Relaxed structures: P42/mnm MgF2(110) on Fd-3m Ge(100)

4 cells of MgF2(110) on 5 of Ge(100), with [1-1-2] along [01-3]; the film is strained by +4.5% and −2.5% in the plane and −1.0% along its normal. The learned potential PET-MAD placed the film on the substrate, for up to three pairs of terminations. DFT then relaxed up to 6 Å on each side of the interface, with the rest of the substrate held and the rest of the film rigid, and the same atoms of each slab alone.

The interface (96 F, 80 Ge, 10 H and 48 Mg atoms), relaxed in r2SCAN+rVV10:
234
Lattice="4.0008 8.0016 0 -8.0016 4.0008 0 0 0 56" pbc="T T F"
H -2.807 2.016 6.804
H -1.188 2.007 6.809
H -6.807 6.016 6.804
H -5.189 6.008 6.809
H -2.807 6.016 6.804
H -1.188 6.008 6.809
H 1.194 6.016 6.804
H 2.812 6.008 6.809
H -2.807 10.017 6.804
H -1.188 10.009 6.809
Ge -3.996 2.009 7.748
Ge 0.005 2.009 7.748
Ge -3.996 6.01 7.748
Ge 0.005 6.01 7.748
Ge -3.996 10.011 7.748
Ge 0.003 0.008 9.126
Ge -3.997 4.009 9.126
Ge 0.003 4.009 9.126
Ge -3.997 8.01 9.126
Ge 0.003 8.01 9.126
Ge -5.998 4.005 10.535
Ge -1.997 4.005 10.535
Ge 2.004 4.005 10.535
Ge -1.997 8.006 10.535
Ge 2.004 8.006 10.535
Ge -1.999 2.005 11.956
Ge -6 6.005 11.956
Ge -1.999 6.005 11.956
Ge 2.001 6.005 11.956
Ge -2 10.006 11.956
Ge -4.001 2 13.372
Ge 0 2 13.372
Ge -4.001 6.001 13.372
Ge 0 6.001 13.372
Ge -4.001 10.002 13.372
Ge 0 0 14.787
Ge -4.001 4.001 14.787
Ge 0 4.001 14.787
Ge -4.001 8.002 14.787
Ge 0 8.002 14.787
Ge -6.001 4.001 16.201
Ge -2 4.001 16.201
Ge 2 4.001 16.201
Ge -2 8.002 16.201
Ge 2 8.002 16.201
Ge -2 2 17.616
Ge -6.001 6.001 17.616
Ge -2 6.001 17.616
Ge 2 6.001 17.616
Ge -2 10.002 17.616
Ge -4.001 2 19.03
Ge 0 2 19.03
Ge -4.001 6.001 19.03
Ge 0 6.001 19.03
Ge -4.001 10.002 19.03
Ge 0 0 20.445
Ge -4.001 4.001 20.445
Ge 0 4.001 20.445
Ge -4.001 8.002 20.445
Ge 0 8.002 20.445
Ge -6.001 4.001 21.859
Ge -2 4.001 21.859
Ge 2 4.001 21.859
Ge -2 8.002 21.859
Ge 2 8.002 21.859
Ge -2 2 23.274
Ge -6.001 6.001 23.274
Ge -2 6.001 23.274
Ge 2 6.001 23.274
Ge -2 10.002 23.274
Ge 0.003 1.93 24.688
Ge -4.005 2.07 24.671
Ge -4.009 6.019 24.747
Ge 0.01 6.064 24.656
Ge -4.007 9.952 24.686
Ge 0.051 4.015 25.952
Ge 0.042 8.101 26.07
Ge -4.012 11.899 26.135
Ge -4.054 4.003 26.187
Ge -4.065 8.018 26.196
Ge -1.92 3.98 27.429
Ge -1.983 8.093 27.505
Ge 1.877 4.032 27.576
Ge 1.976 7.941 27.605
Ge -6.077 3.963 27.658
Ge -1.131 6.016 28.491
Ge -0.968 2.019 28.554
Ge -6.476 6.031 29.01
Ge 1.341 6.023 29.044
Ge -1.388 9.939 28.973
F -2.101 5.787 30.382
F -1.384 2.594 30.494
F -3.157 8.853 30.48
F 3.776 7.763 30.605
F -3.658 3.685 31.57
Mg -1.799 4.228 31.7
F 0.067 4.75 31.741
F -4.589 6.62 31.69
Mg -2.753 7.288 31.654
F -0.894 7.809 31.688
F 1.366 8.61 31.716
Mg -0.292 9.738 31.738
Mg -3.779 10.245 31.735
Mg -0.784 1.164 31.826
Mg 1.734 3.685 31.849
Mg -5.336 4.767 31.814
Mg 0.791 6.681 31.755
F 2.435 5.523 31.925
F -1.944 10.894 31.861
F -6.983 5.851 32.068
F -1.378 2.736 33.007
F -2.296 5.732 32.951
F -3.229 8.711 33.016
F 3.663 7.684 33.093
F 0.715 6.724 33.719
F -0.255 9.745 33.704
F 1.745 3.729 33.781
F -5.209 4.744 33.752
F 0.387 1.62 34.99
Mg -1.285 2.733 34.985
Mg -4.776 3.226 35.003
F -2.952 3.844 35.003
F -0.61 4.624 34.962
Mg 1.222 5.235 35.008
Mg -2.284 5.733 34.961
Mg -5.78 6.226 35.021
F -3.949 6.838 34.999
F -1.602 7.617 34.98
Mg 3.717 7.722 35.018
Mg 0.219 8.231 34.986
Mg -3.279 8.728 34.981
F 2.042 8.845 35.007
F -4.95 9.831 35.03
F -2.601 10.622 34.995
F 1.711 3.728 36.26
F -5.29 4.729 36.26
F 0.711 6.729 36.26
F -0.289 9.73 36.26
F -1.285 2.731 36.958
F -2.285 5.731 36.958
F 3.716 7.732 36.958
F -3.285 8.732 36.958
Mg -0.787 1.229 38.214
F -3.613 3.617 38.214
Mg 1.713 3.73 38.214
Mg -1.787 4.23 38.214
Mg -5.288 4.73 38.214
F 0.038 4.842 38.214
F 2.388 5.618 38.214
F -6.963 5.843 38.214
F -4.613 6.618 38.214
Mg 0.713 6.731 38.214
Mg -2.788 7.231 38.214
F -0.962 7.843 38.214
F 1.388 8.618 38.214
Mg -0.287 9.731 38.214
Mg -3.788 10.231 38.214
F -1.962 10.844 38.214
F -1.29 2.728 39.47
F -2.29 5.729 39.47
F 3.711 7.729 39.47
F -3.29 8.73 39.47
F 1.716 3.731 40.168
F -5.286 4.731 40.168
F 0.715 6.732 40.168
F -0.285 9.732 40.168
F 0.388 1.617 41.423
Mg -1.287 2.73 41.424
Mg -4.788 3.23 41.424
F -2.962 3.842 41.424
F -0.613 4.618 41.423
Mg 1.213 5.23 41.424
Mg -2.288 5.731 41.424
Mg -5.788 6.23 41.424
F -3.962 6.843 41.424
F -1.613 7.618 41.423
Mg 3.713 7.731 41.424
Mg 0.213 8.231 41.424
Mg -3.288 8.731 41.424
F 2.039 8.843 41.424
F -4.963 9.844 41.424
F -2.613 10.619 41.423
F 1.711 3.728 42.679
F -5.29 4.729 42.679
F 0.711 6.729 42.679
F -0.289 9.73 42.679
F -1.285 2.731 43.378
F -2.285 5.731 43.378
F 3.716 7.732 43.378
F -3.285 8.732 43.378
Mg -0.789 1.229 44.599
F -3.611 3.621 44.639
Mg -1.789 4.23 44.599
F 0.032 4.836 44.643
F 2.39 5.622 44.639
F -6.969 5.836 44.643
F -4.611 6.622 44.639
Mg -2.789 7.23 44.599
F -0.968 7.837 44.643
F 1.39 8.622 44.639
Mg -3.79 10.231 44.599
F -1.968 10.837 44.643
Mg 1.711 3.729 44.682
Mg -5.29 4.729 44.682
Mg 0.711 6.729 44.682
Mg -0.289 9.73 44.682
F -1.284 2.73 45.877
F -2.285 5.731 45.877
F 3.717 7.731 45.877
F -3.285 8.731 45.877
F 1.712 3.73 46.641
F -5.29 4.73 46.641
F 0.711 6.731 46.641
F -0.289 9.731 46.641
Mg -1.29 2.731 47.777
Mg -2.29 5.731 47.777
Mg 3.711 7.732 47.777
Mg -3.29 8.732 47.777
F 0.341 1.608 47.986
F -2.918 3.854 47.979
F -0.659 4.608 47.986
F -3.918 6.855 47.979
F -1.659 7.609 47.986
F 2.083 8.855 47.979
F -4.918 9.855 47.979
F -2.659 10.609 47.986
Mg -4.789 3.232 48.052
Mg 1.212 5.233 48.052
Mg -5.789 6.233 48.052
Mg 0.212 8.233 48.052
F 1.719 3.734 49.161
F -5.282 4.734 49.161
F 0.719 6.735 49.161
F -0.281 9.735 49.161

The strained slab of P42/mnm MgF2(110) alone (96 F and 48 Mg atoms), relaxed in r2SCAN+rVV10:
144
Lattice="4.0008 8.0016 0 -8.0016 4.0008 0 0 0 32" pbc="T T F"
F -1.277 2.77 6.661
F -2.278 5.771 6.661
F 3.723 7.771 6.662
F -3.278 8.772 6.662
Mg -0.811 1.259 7.754
F -3.684 3.635 7.802
Mg -1.811 4.26 7.754
F 2.316 5.635 7.803
F -4.684 6.636 7.802
Mg -2.811 7.26 7.754
F 1.316 8.636 7.803
Mg -3.812 10.261 7.755
F 0.057 4.882 7.878
F -6.945 5.881 7.878
F -0.944 7.883 7.878
F -1.945 10.883 7.879
Mg 1.688 3.759 8.034
Mg -5.313 4.759 8.034
Mg 0.688 6.76 8.034
Mg -0.312 9.76 8.034
F -1.341 2.749 9.178
F -2.34 5.75 9.178
F 3.66 7.75 9.178
F -3.34 8.75 9.178
F 1.706 3.764 9.937
F -5.295 4.764 9.937
F 0.706 6.765 9.937
F -0.295 9.765 9.937
Mg -1.314 2.758 11.134
Mg -2.315 5.758 11.134
Mg 3.687 7.758 11.134
Mg -3.315 8.759 11.134
F 0.367 1.651 11.163
Mg -4.811 3.259 11.217
F -2.989 3.867 11.188
F -0.634 4.652 11.163
Mg 1.19 5.259 11.217
Mg -5.811 6.259 11.217
F -3.989 6.867 11.188
F -1.633 7.652 11.163
Mg 0.19 8.26 11.217
F 2.012 8.868 11.188
F -4.99 9.867 11.188
F -2.634 10.653 11.163
F 1.685 3.757 12.439
F -5.317 4.757 12.439
F 0.685 6.758 12.439
F -0.316 9.758 12.439
F -1.311 2.759 13.138
F -2.311 5.76 13.138
F 3.69 7.76 13.138
F -3.312 8.761 13.138
Mg -0.813 1.258 14.393
F -3.639 3.646 14.393
Mg 1.687 3.759 14.393
Mg -1.814 4.258 14.393
Mg -5.314 4.759 14.393
F 0.012 4.871 14.394
F 2.362 5.646 14.393
F -6.989 5.871 14.394
F -4.64 6.646 14.393
Mg 0.687 6.759 14.393
Mg -2.814 7.259 14.393
F -0.988 7.872 14.394
F 1.362 8.647 14.393
Mg -0.314 9.76 14.393
Mg -3.814 10.26 14.393
F -1.988 10.872 14.394
F -1.316 2.757 15.649
F -2.316 5.758 15.649
F 3.685 7.758 15.649
F -3.316 8.758 15.649
F 1.69 3.759 16.347
F -5.312 4.76 16.347
F 0.689 6.76 16.347
F -0.311 9.761 16.347
F 0.361 1.645 17.603
Mg -1.314 2.758 17.603
Mg -4.814 3.258 17.603
F -2.988 3.871 17.603
F -0.639 4.646 17.603
Mg 1.187 5.259 17.603
Mg -2.314 5.759 17.603
Mg -5.815 6.259 17.603
F -3.989 6.871 17.603
F -1.639 7.647 17.603
Mg 3.687 7.759 17.603
Mg 0.187 8.259 17.603
Mg -3.314 8.76 17.603
F 2.013 8.872 17.603
F -4.989 9.872 17.603
F -2.639 10.647 17.603
F 1.685 3.757 18.859
F -5.317 4.757 18.859
F 0.685 6.758 18.859
F -0.316 9.758 18.859
F -1.311 2.759 19.557
F -2.311 5.76 19.557
F 3.69 7.76 19.557
F -3.312 8.761 19.557
Mg -0.815 1.257 20.778
F -3.637 3.65 20.818
Mg -1.815 4.258 20.778
F 0.006 4.865 20.823
F 2.364 5.65 20.818
F -6.995 5.865 20.823
F -4.638 6.65 20.818
Mg -2.816 7.259 20.778
F -0.994 7.865 20.823
F 1.364 8.651 20.818
Mg -3.816 10.259 20.778
F -1.994 10.866 20.823
Mg 1.685 3.757 20.861
Mg -5.317 4.758 20.861
Mg 0.685 6.758 20.861
Mg -0.316 9.759 20.861
F -1.311 2.759 22.056
F -2.311 5.759 22.056
F 3.69 7.76 22.056
F -3.311 8.76 22.056
F 1.685 3.759 22.82
F -5.316 4.759 22.82
F 0.685 6.759 22.82
F -0.315 9.76 22.82
Mg -1.316 2.759 23.956
Mg -2.316 5.76 23.956
Mg 3.685 7.76 23.956
Mg -3.316 8.761 23.956
F 0.315 1.636 24.165
Mg -4.815 3.261 24.232
F -2.944 3.883 24.159
F -0.685 4.637 24.165
Mg 1.186 5.261 24.232
Mg -5.816 6.261 24.232
F -3.944 6.883 24.159
F -1.685 7.637 24.165
Mg 0.186 8.262 24.232
F 2.057 8.884 24.159
F -4.944 9.884 24.159
F -2.685 10.638 24.165
F 1.693 3.762 25.341
F -5.308 4.763 25.341
F 0.693 6.763 25.341
F -0.307 9.764 25.341
